Relaxed structures from a DFT study of B on Ge's site at the Lomer edge dislocation in Ge (Fd-3m)

They can include metastable forms and reference structures, such as a clean host or a free molecule. Learned potentials proposed many of the starting structures, and made any amorphous part.

The defect in the dipole's cell (BGe559, charge +1), relaxed in r2SCAN:
560
Lattice="19.962 -20.1924 -2.0262 19.9653 20.1924 1.9898 0 0 16.0607" pbc="T T T"
Ge 20 -18.031 -0.018
Ge 22.122 -16.596 -0.023
Ge 18.102 -16.55 -0.02
Ge 20.492 -12.275 -0.021
Ge 24.502 -12.272 -0.025
Ge 16.589 -12.221 -0.015
Ge 12.66 -12.096 -0.014
Ge 10.648 -10.769 -0.011
Ge 14.663 -10.772 -0.017
Ge 18.56 -10.8 -0.019
Ge 22.5 -10.821 -0.024
Ge 26.57 -10.845 -0.026
Ge 8.646 -6.777 -0.008
Ge 12.643 -6.776 -0.013
Ge 16.523 -6.611 -0.016
Ge 20.399 -6.49 -0.023
Ge 24.434 -6.446 -0.026
Ge 28.563 -6.3 -0.028
Ge 32.659 -6.3 -0.03
Ge 10.644 -5.481 -0.011
Ge 6.778 -5.27 -0.008
Ge 14.512 -5.27 -0.012
Ge 18.361 -5.055 -0.02
Ge 22.341 -5.029 -0.023
Ge 26.406 -4.948 -0.026
Ge 34.813 -4.945 -0.031
Ge 30.612 -4.763 -0.028
Ge 9.398 -1.315 -0.011
Ge 11.892 -1.316 -0.008
Ge 5.637 -0.823 -0.003
Ge 15.652 -0.823 -0.016
Ge 1.602 -0.742 0.001
Ge 19.691 -0.744 -0.02
Ge 23.746 -0.684 -0.022
Ge 37.488 -0.683 -0.035
Ge 27.879 -0.524 -0.02
Ge 33.351 -0.465 0.003
Ge 31.939 1.508 0.227
Ge 19.673 -19.444 1.988
Ge 22.328 -15.161 1.984
Ge 18.346 -15.135 1.984
Ge 20.386 -13.703 1.984
Ge 24.42 -13.74 1.982
Ge 16.478 -13.619 1.968
Ge 10.645 -9.43 1.995
Ge 14.666 -9.428 1.989
Ge 18.565 -9.404 1.988
Ge 22.504 -9.367 1.983
Ge 26.573 -9.34 1.981
Ge 30.609 -9.331 1.978
Ge 8.629 -8.109 1.999
Ge 12.661 -8.108 1.994
Ge 16.595 -7.983 1.991
Ge 20.492 -7.919 1.986
Ge 24.504 -7.915 1.982
Ge 28.585 -7.821 1.98
Ge 10.645 -4.179 1.997
Ge 6.87 -3.908 2
Ge 14.421 -3.908 1.995
Ge 18.172 -3.638 1.986
Ge 22.162 -3.593 1.983
Ge 26.283 -3.482 1.981
Ge 34.947 -3.483 1.976
Ge 30.626 -3.224 1.978
Ge 8.872 -2.604 1.995
Ge 12.419 -2.605 2
Ge 5.192 -2.221 2.003
Ge 16.099 -2.219 1.992
Ge 20.055 -2.152 1.989
Ge 24.082 -2.105 1.985
Ge 37.143 -2.102 1.972
Ge 28.258 -1.958 1.98
Ge 32.991 -1.942 1.975
Ge 8.269 1.971 2.001
Ge 13.014 1.97 1.995
Ge 4.088 2.113 2.005
Ge 17.187 2.11 1.991
Ge 21.217 2.156 1.987
Ge 25.187 2.228 1.983
Ge 35.966 2.254 1.973
Ge 28.855 2.636 1.973
B 32.319 2.66 1.98
Ge 10.64 3.24 1.998
Ge 6.292 3.494 2
Ge 14.987 3.493 1.995
Ge 19.106 3.598 1.992
Ge 23.102 3.639 1.989
Ge 34.087 3.738 1.974
Ge 26.857 3.929 1.98
Ge 30.783 4.034 1.98
Ge 8.621 7.829 1.999
Ge 12.67 7.829 1.996
Ge 16.75 7.921 1.994
Ge 20.759 7.919 1.99
Ge 24.658 7.983 1.984
Ge 28.597 8.102 1.981
Ge 10.645 9.339 1.997
Ge 14.682 9.348 1.995
Ge 18.749 9.372 1.992
Ge 22.686 9.401 1.987
Ge 26.59 9.422 1.985
Ge 24.733 13.58 1.986
Ge 16.823 13.748 1.993
Ge 20.855 13.705 1.991
Ge 22.895 15.135 1.988
Ge 18.914 15.166 1.991
Ge 31.937 1.508 3.731
Ge 33.35 -0.465 3.947
Ge 29.434 1.335 3.948
Ge 34.437 5.206 3.917
Ge 30.632 5.435 3.938
Ge 20.042 -18.035 3.996
Ge 18.159 -16.551 3.992
Ge 22.148 -16.594 3.992
Ge 20.49 -12.275 3.992
Ge 24.5 -12.272 3.989
Ge 16.577 -12.236 3.979
Ge 12.66 -12.09 3.995
Ge 10.647 -10.768 4.001
Ge 14.665 -10.771 3.995
Ge 18.551 -10.81 3.988
Ge 22.498 -10.821 3.99
Ge 26.569 -10.846 3.988
Ge 8.646 -6.777 4.006
Ge 12.643 -6.776 4.001
Ge 16.523 -6.612 3.998
Ge 20.398 -6.489 3.991
Ge 24.433 -6.446 3.988
Ge 28.563 -6.3 3.987
Ge 32.659 -6.299 3.984
Ge 10.644 -5.481 4.004
Ge 6.778 -5.27 4.007
Ge 14.512 -5.27 4.003
Ge 18.36 -5.055 3.995
Ge 22.341 -5.029 3.991
Ge 26.405 -4.948 3.987
Ge 34.813 -4.944 3.982
Ge 30.611 -4.763 3.984
Ge 9.398 -1.315 4.003
Ge 11.892 -1.316 4.007
Ge 5.636 -0.823 4.011
Ge 15.652 -0.823 3.999
Ge 1.602 -0.743 4.014
Ge 19.691 -0.744 3.995
Ge 23.746 -0.684 3.991
Ge 37.486 -0.681 3.98
Ge 27.878 -0.524 3.981
Ge 7.864 0.553 4.008
Ge 13.424 0.553 4.002
Ge 3.757 0.692 4.011
Ge 17.532 0.693 3.999
Ge 21.583 0.748 3.995
Ge 25.634 0.828 3.99
Ge 35.606 0.831 3.969
Ge 10.644 4.776 4.005
Ge 6.433 4.957 4.008
Ge 14.854 4.956 4.002
Ge 18.917 5.032 3.999
Ge 22.898 5.056 3.994
Ge 26.743 5.276 3.989
Ge 8.591 6.309 4.006
Ge 12.695 6.309 4.003
Ge 16.826 6.453 4.002
Ge 20.859 6.49 3.998
Ge 24.733 6.614 3.994
Ge 28.638 6.747 3.969
Ge 32.609 6.763 3.983
Ge 18.749 10.826 4
Ge 22.686 10.795 3.995
Ge 26.59 10.762 3.992
Ge 14.682 10.853 4.002
Ge 24.661 12.208 3.993
Ge 16.749 12.281 4.002
Ge 20.758 12.277 3.998
Ge 12.67 12.372 4.003
Ge 19.098 16.6 4.001
Ge 23.084 16.552 3.998
Ge 21.204 18.04 3.996
Ge 32.389 2.597 5.911
Ge 19.678 -19.442 6.002
Ge 22.336 -15.16 6
Ge 18.357 -15.134 6.001
Ge 20.395 -13.7 6
Ge 24.425 -13.738 5.998
Ge 16.518 -13.581 6.004
Ge 10.644 -9.431 6.009
Ge 14.667 -9.429 6.004
Ge 18.562 -9.409 5.997
Ge 22.503 -9.368 5.997
Ge 26.572 -9.34 5.996
Ge 30.609 -9.331 5.994
Ge 8.629 -8.109 6.013
Ge 12.661 -8.11 6.008
Ge 16.595 -7.984 6.005
Ge 20.489 -7.922 5.997
Ge 24.503 -7.915 5.996
Ge 28.584 -7.821 5.994
Ge 10.644 -4.179 6.012
Ge 6.869 -3.908 6.014
Ge 14.42 -3.909 6.011
Ge 18.171 -3.639 6.001
Ge 22.158 -3.595 5.998
Ge 26.278 -3.482 5.992
Ge 34.927 -3.459 5.975
Ge 30.613 -3.221 5.989
Ge 8.871 -2.604 6.01
Ge 12.418 -2.606 6.015
Ge 5.19 -2.22 6.018
Ge 16.098 -2.22 6.007
Ge 20.053 -2.152 6.004
Ge 24.078 -2.105 5.999
Ge 37.138 -2.099 5.983
Ge 28.249 -1.954 5.987
Ge 32.96 -1.907 5.959
Ge 8.275 1.97 6.016
Ge 13.015 1.969 6.01
Ge 4.105 2.11 6.019
Ge 17.185 2.11 6.006
Ge 21.211 2.155 6.001
Ge 25.17 2.223 5.995
Ge 36.047 2.232 5.98
Ge 28.863 2.604 5.964
Ge 10.644 3.24 6.013
Ge 6.302 3.495 6.015
Ge 14.987 3.494 6.01
Ge 19.104 3.598 6.007
Ge 23.094 3.64 6.003
Ge 26.856 3.904 5.989
Ge 34.37 3.925 5.977
Ge 30.628 4.189 5.982
Ge 8.621 7.829 6.013
Ge 12.671 7.829 6.011
Ge 16.751 7.921 6.009
Ge 20.761 7.919 6.005
Ge 24.66 7.983 6
Ge 28.609 8.085 5.979
Ge 10.645 9.339 6.012
Ge 14.682 9.348 6.01
Ge 18.751 9.372 6.008
Ge 22.687 9.401 6.003
Ge 26.601 9.41 5.993
Ge 24.733 13.58 6.001
Ge 16.823 13.748 6.011
Ge 20.855 13.704 6.007
Ge 22.895 15.134 6.004
Ge 18.914 15.165 6.007
Ge 20.045 -18.035 8.012
Ge 22.151 -16.593 8.007
Ge 18.165 -16.547 8.01
Ge 20.495 -12.273 8.01
Ge 24.503 -12.271 8.006
Ge 16.596 -12.211 8.015
Ge 12.662 -12.084 8.016
Ge 10.646 -10.764 8.019
Ge 14.668 -10.765 8.014
Ge 18.566 -10.793 8.012
Ge 22.502 -10.819 8.006
Ge 26.57 -10.844 8.004
Ge 8.645 -6.778 8.022
Ge 12.643 -6.779 8.017
Ge 16.523 -6.613 8.014
Ge 20.394 -6.496 8.007
Ge 24.432 -6.446 8.003
Ge 28.561 -6.3 8.001
Ge 32.658 -6.298 7.998
Ge 10.644 -5.483 8.02
Ge 6.777 -5.27 8.021
Ge 14.512 -5.272 8.018
Ge 18.36 -5.056 8.01
Ge 22.337 -5.033 8.006
Ge 26.404 -4.947 8.001
Ge 34.804 -4.931 7.987
Ge 30.609 -4.763 7.996
Ge 9.398 -1.316 8.018
Ge 11.891 -1.316 8.022
Ge 5.637 -0.824 8.026
Ge 15.65 -0.824 8.014
Ge 1.604 -0.744 8.029
Ge 19.686 -0.745 8.01
Ge 23.733 -0.688 8.006
Ge 37.486 -0.683 7.993
Ge 27.843 -0.543 7.999
Ge 33.383 -0.538 7.995
Ge 7.865 0.553 8.023
Ge 13.424 0.553 8.017
Ge 3.759 0.693 8.027
Ge 17.53 0.693 8.014
Ge 21.576 0.749 8.01
Ge 25.614 0.828 8.005
Ge 35.611 0.837 7.99
Ge 29.372 1.33 7.987
Ge 31.865 1.338 7.963
Ge 10.646 4.777 8.02
Ge 6.437 4.958 8.023
Ge 14.855 4.957 8.018
Ge 18.918 5.032 8.014
Ge 22.898 5.057 8.01
Ge 26.751 5.265 7.997
Ge 34.477 5.268 7.995
Ge 30.619 5.477 7.998
Ge 8.594 6.31 8.022
Ge 12.697 6.309 8.019
Ge 16.827 6.453 8.017
Ge 20.859 6.492 8.014
Ge 24.739 6.608 8.005
Ge 28.62 6.772 8
Ge 32.612 6.78 7.998
Ge 18.75 10.825 8.016
Ge 22.687 10.794 8.011
Ge 26.594 10.755 8.002
Ge 14.683 10.853 8.018
Ge 24.665 12.203 8.006
Ge 16.749 12.28 8.017
Ge 20.759 12.276 8.014
Ge 12.67 12.373 8.018
Ge 19.094 16.602 8.015
Ge 23.082 16.553 8.013
Ge 21.201 18.041 8.01
Ge 19.678 -19.442 10.018
Ge 22.336 -15.16 10.016
Ge 18.358 -15.134 10.021
Ge 20.395 -13.7 10.016
Ge 24.425 -13.739 10.013
Ge 16.519 -13.581 10.023
Ge 10.644 -9.431 10.029
Ge 14.667 -9.428 10.024
Ge 18.561 -9.409 10.028
Ge 22.503 -9.367 10.014
Ge 26.572 -9.339 10.012
Ge 30.609 -9.329 10.009
Ge 8.628 -8.109 10.03
Ge 12.66 -8.109 10.026
Ge 16.595 -7.983 10.023
Ge 20.489 -7.922 10.02
Ge 24.503 -7.913 10.012
Ge 28.584 -7.819 10.01
Ge 10.644 -4.179 10.027
Ge 6.869 -3.908 10.03
Ge 14.42 -3.909 10.025
Ge 18.171 -3.639 10.017
Ge 22.157 -3.596 10.012
Ge 26.275 -3.486 10.01
Ge 34.942 -3.481 10.006
Ge 30.61 -3.231 10.008
Ge 8.871 -2.604 10.025
Ge 12.418 -2.606 10.03
Ge 5.191 -2.221 10.033
Ge 16.097 -2.22 10.022
Ge 20.052 -2.152 10.019
Ge 24.076 -2.106 10.015
Ge 37.14 -2.099 10.002
Ge 28.245 -1.957 10.01
Ge 32.973 -1.952 10.007
Ge 8.275 1.97 10.031
Ge 13.015 1.969 10.025
Ge 4.107 2.11 10.035
Ge 17.184 2.11 10.021
Ge 21.209 2.155 10.017
Ge 25.165 2.222 10.013
Ge 36.058 2.226 10.004
Ge 28.845 2.606 10.005
Ge 32.383 2.604 10.011
Ge 10.644 3.24 10.028
Ge 6.303 3.495 10.031
Ge 14.986 3.494 10.025
Ge 19.102 3.598 10.023
Ge 23.09 3.641 10.019
Ge 26.844 3.911 10.01
Ge 34.379 3.914 10.005
Ge 30.615 4.184 10.009
Ge 8.622 7.83 10.03
Ge 12.671 7.83 10.027
Ge 16.751 7.921 10.025
Ge 20.759 7.92 10.021
Ge 24.663 7.977 10.014
Ge 28.598 8.101 10.011
Ge 10.646 9.34 10.028
Ge 14.682 9.349 10.026
Ge 18.749 9.374 10.025
Ge 22.69 9.397 10.018
Ge 26.592 9.421 10.015
Ge 24.735 13.575 10.016
Ge 20.853 13.706 10.021
Ge 16.817 13.757 10.019
Ge 22.896 15.132 10.018
Ge 18.912 15.168 10.021
Ge 20.042 -18.035 12.027
Ge 18.159 -16.552 12.027
Ge 22.148 -16.594 12.023
Ge 20.49 -12.275 12.027
Ge 24.5 -12.272 12.022
Ge 12.66 -12.089 12.037
Ge 10.646 -10.769 12.036
Ge 14.665 -10.77 12.031
Ge 18.55 -10.811 12.037
Ge 22.498 -10.82 12.022
Ge 26.569 -10.845 12.02
Ge 8.645 -6.777 12.038
Ge 12.643 -6.776 12.033
Ge 16.523 -6.611 12.03
Ge 20.398 -6.489 12.024
Ge 24.433 -6.445 12.02
Ge 28.561 -6.299 12.019
Ge 32.658 -6.297 12.017
Ge 10.643 -5.481 12.035
Ge 6.777 -5.269 12.037
Ge 14.512 -5.27 12.034
Ge 18.36 -5.055 12.026
Ge 22.34 -5.029 12.023
Ge 26.405 -4.946 12.021
Ge 34.804 -4.93 12.025
Ge 30.609 -4.762 12.02
Ge 9.398 -1.316 12.034
Ge 11.892 -1.317 12.037
Ge 5.638 -0.824 12.042
Ge 15.65 -0.824 12.029
Ge 1.604 -0.745 12.045
Ge 19.687 -0.745 12.026
Ge 23.734 -0.688 12.022
Ge 37.486 -0.683 12.012
Ge 27.845 -0.543 12.021
Ge 33.384 -0.537 12.017
Ge 7.865 0.553 12.039
Ge 13.424 0.553 12.033
Ge 3.76 0.693 12.042
Ge 17.53 0.692 12.029
Ge 21.577 0.749 12.026
Ge 25.615 0.828 12.023
Ge 35.611 0.838 12.016
Ge 29.371 1.331 12.025
Ge 10.646 4.777 12.036
Ge 6.437 4.958 12.039
Ge 14.855 4.956 12.033
Ge 18.918 5.032 12.03
Ge 22.898 5.057 12.026
Ge 26.751 5.266 12.022
Ge 34.477 5.27 12.016
Ge 30.618 5.475 12.022
Ge 8.594 6.31 12.037
Ge 12.697 6.309 12.034
Ge 16.827 6.453 12.032
Ge 20.859 6.491 12.029
Ge 24.739 6.608 12.024
Ge 28.621 6.771 12.022
Ge 32.61 6.78 12.014
Ge 18.745 10.832 12.031
Ge 22.686 10.795 12.024
Ge 26.593 10.756 12.028
Ge 14.681 10.856 12.033
Ge 24.663 12.205 12.026
Ge 16.743 12.291 12.032
Ge 20.757 12.278 12.027
Ge 12.669 12.376 12.034
Ge 19.095 16.602 12.03
Ge 23.083 16.552 12.027
Ge 21.203 18.04 12.025
Ge 16.575 -12.237 12.052
Ge 31.863 1.338 12.057
Ge 19.673 -19.443 14.033
Ge 22.328 -15.161 14.033
Ge 18.346 -15.137 14.038
Ge 20.385 -13.703 14.032
Ge 24.42 -13.741 14.029
Ge 10.645 -9.43 14.043
Ge 14.666 -9.428 14.038
Ge 18.565 -9.404 14.036
Ge 22.504 -9.367 14.029
Ge 26.573 -9.34 14.027
Ge 30.609 -9.331 14.024
Ge 8.629 -8.109 14.045
Ge 12.66 -8.108 14.04
Ge 16.595 -7.983 14.038
Ge 20.492 -7.919 14.032
Ge 24.504 -7.914 14.028
Ge 28.584 -7.821 14.026
Ge 10.644 -4.178 14.042
Ge 6.869 -3.908 14.046
Ge 14.421 -3.908 14.041
Ge 18.172 -3.638 14.033
Ge 22.16 -3.593 14.03
Ge 26.279 -3.482 14.029
Ge 34.927 -3.458 14.039
Ge 30.613 -3.221 14.027
Ge 8.871 -2.604 14.041
Ge 12.418 -2.605 14.045
Ge 5.19 -2.22 14.049
Ge 16.098 -2.219 14.038
Ge 20.054 -2.152 14.034
Ge 24.08 -2.104 14.032
Ge 37.139 -2.1 14.02
Ge 28.251 -1.953 14.034
Ge 8.275 1.97 14.046
Ge 13.015 1.969 14.04
Ge 17.186 2.109 14.036
Ge 21.212 2.155 14.033
Ge 25.171 2.224 14.031
Ge 36.047 2.231 14.029
Ge 28.862 2.604 14.047
Ge 10.644 3.24 14.044
Ge 6.302 3.494 14.046
Ge 14.987 3.494 14.041
Ge 19.104 3.598 14.038
Ge 23.094 3.641 14.035
Ge 26.856 3.905 14.032
Ge 34.37 3.925 14.031
Ge 30.627 4.189 14.04
Ge 8.621 7.83 14.045
Ge 12.671 7.83 14.041
Ge 16.75 7.921 14.039
Ge 20.759 7.92 14.035
Ge 24.659 7.983 14.028
Ge 28.608 8.085 14.042
Ge 10.645 9.339 14.043
Ge 14.682 9.349 14.04
Ge 18.749 9.374 14.037
Ge 22.687 9.402 14.031
Ge 26.6 9.411 14.037
Ge 24.732 13.581 14.031
Ge 20.853 13.705 14.036
Ge 16.816 13.757 14.045
Ge 22.893 15.136 14.034
Ge 18.912 15.167 14.037
Ge 16.478 -13.621 14.062
Ge 32.96 -1.907 14.052
Ge 4.105 2.11 14.051
Ge 32.389 2.598 14.11
Ge 13.425 0.553 16.048
Ge 17.533 0.693 16.045
Ge 21.583 0.749 16.042
Ge 25.633 0.829 16.039
Ge 35.608 0.828 16.036
Ge 14.854 4.956 16.048
Ge 18.917 5.032 16.045
Ge 22.898 5.057 16.042
Ge 26.742 5.277 16.031
Ge 12.696 6.309 16.049
Ge 16.826 6.453 16.047
Ge 20.858 6.492 16.044
Ge 24.732 6.615 16.036
Ge 32.607 6.764 16.027
Ge 18.749 10.826 16.045
Ge 22.686 10.795 16.04
Ge 26.589 10.762 16.038
Ge 14.682 10.854 16.048
Ge 24.661 12.209 16.038
Ge 16.749 12.28 16.047
Ge 20.758 12.277 16.043
Ge 12.67 12.373 16.049
Ge 19.094 16.601 16.046
Ge 23.082 16.554 16.044
Ge 21.201 18.042 16.042
Ge 7.865 0.553 16.054
Ge 3.758 0.692 16.057
Ge 29.437 1.334 16.063
Ge 10.645 4.777 16.051
Ge 6.434 4.957 16.055
Ge 34.435 5.206 16.094
Ge 30.632 5.436 16.083
Ge 8.591 6.309 16.052
Ge 28.638 6.747 16.053
